Relaxed crystal structures

KBaBiTeO6 (P4/nmm), relaxed in HSE06:
{"group": "P4/nmm", "origin": 2, "cell": {"a": 5.978, "c": 8.489}, "sites": [["K", "2a", 0.75, 0.25, 0], ["Ba", "2b", 0.75, 0.25, 0.5], ["Bi", "2c", 0.25, 0.25, 0.2365], ["Te", "2c", 0.25, 0.25, 0.7435], ["O", "2c", 0.25, 0.25, 0.5129], ["O", "2c", 0.25, 0.25, 0.9678], ["O", "8j", 0.0218, 0.0218, 0.7345]]}

RaBaPbTeO6 (R3), relaxed in HSE06:
{"group": "R3", "cell": {"a": 6.194, "c": 14.858}, "sites": [["Ba", "3a", 0, 0, 0.2525], ["Ra", "3a", 0, 0, 0.7482], ["Pb", "3a", 0, 0, -0.0005], ["Te", "3a", 0, 0, 0.499], ["O", "9b", 0.2374, 0.3781, 0.09], ["O", "9b", 0.7547, 0.6215, 0.9071]]}

CsBaBiPoO6 (F-43m), relaxed in HSE06:
{"group": "F-43m", "cell": {"a": 8.664}, "sites": [["Cs", "4c", 0.25, 0.25, 0.25], ["Ba", "4d", 0.75, 0.75, 0.75], ["Po", "4a", 0, 0, 0], ["Bi", "4b", 0.5, 0.5, 0.5], ["O", "24f", 0.2524, 0, 0]]}

RaBaZrPoO6 (R3), relaxed in HSE06:
{"group": "R3", "cell": {"a": 6.101, "c": 14.896}, "sites": [["Ba", "3a", 0, 0, 0.2508], ["Ra", "3a", 0, 0, 0.7505], ["Po", "3a", 0, 0, 0.0007], ["Zr", "3a", 0, 0, 0.5008], ["O", "9b", 0.202, 0.3435, 0.0862], ["O", "9b", 0.787, 0.655, 0.9147]]}

RaBaPbTeO6 (I-4), relaxed in HSE06:
{"group": "I-4", "cell": {"a": 6.123, "c": 8.767}, "sites": [["Pb", "2a", 0, 0, 0], ["Te", "2b", 0, 0, 0.5], ["Ba", "2c", 0, 0.5, 0.25], ["Ra", "2d", 0, 0.5, 0.75], ["O", "4e", 0, 0, 0.2791], ["O", "8g", 0.3252, 0.2369, -0.0037]]}

RaBaPbTeO6 (P21/m), relaxed in HSE06:
{"group": "P2_1/m", "cell": {"a": 6.201, "b": 6.106, "c": 8.696, "beta": 90.88}, "sites": [["Ra", "2e", 0.2434, 0.25, 0.0031], ["Ba", "2e", 0.2524, 0.25, 0.4982], ["Pb", "2e", 0.7473, 0.25, 0.2553], ["Te", "2e", 0.7513, 0.25, 0.7421], ["O", "2e", 0.693, 0.25, 0.9591], ["O", "2e", 0.8163, 0.25, 0.524], ["O", "4f", 0.0316, 0.526, 0.2257], ["O", "4f", 0.4648, 0.5268, 0.2941]]}

RaBaPbTeO6 (R3), relaxed in HSE06:
{"group": "R3", "cell": {"a": 6.456, "c": 14.386}, "sites": [["Pb", "3a", 0, 0, 0.28], ["Ra", "3a", 0, 0, 0.7442], ["Ba", "3a", 0, 0, 0.0015], ["Te", "3a", 0, 0, 0.4965], ["O", "9b", 0.2781, 0.4107, 0.0756], ["O", "9b", 0.7343, 0.6078, 0.9026]]}
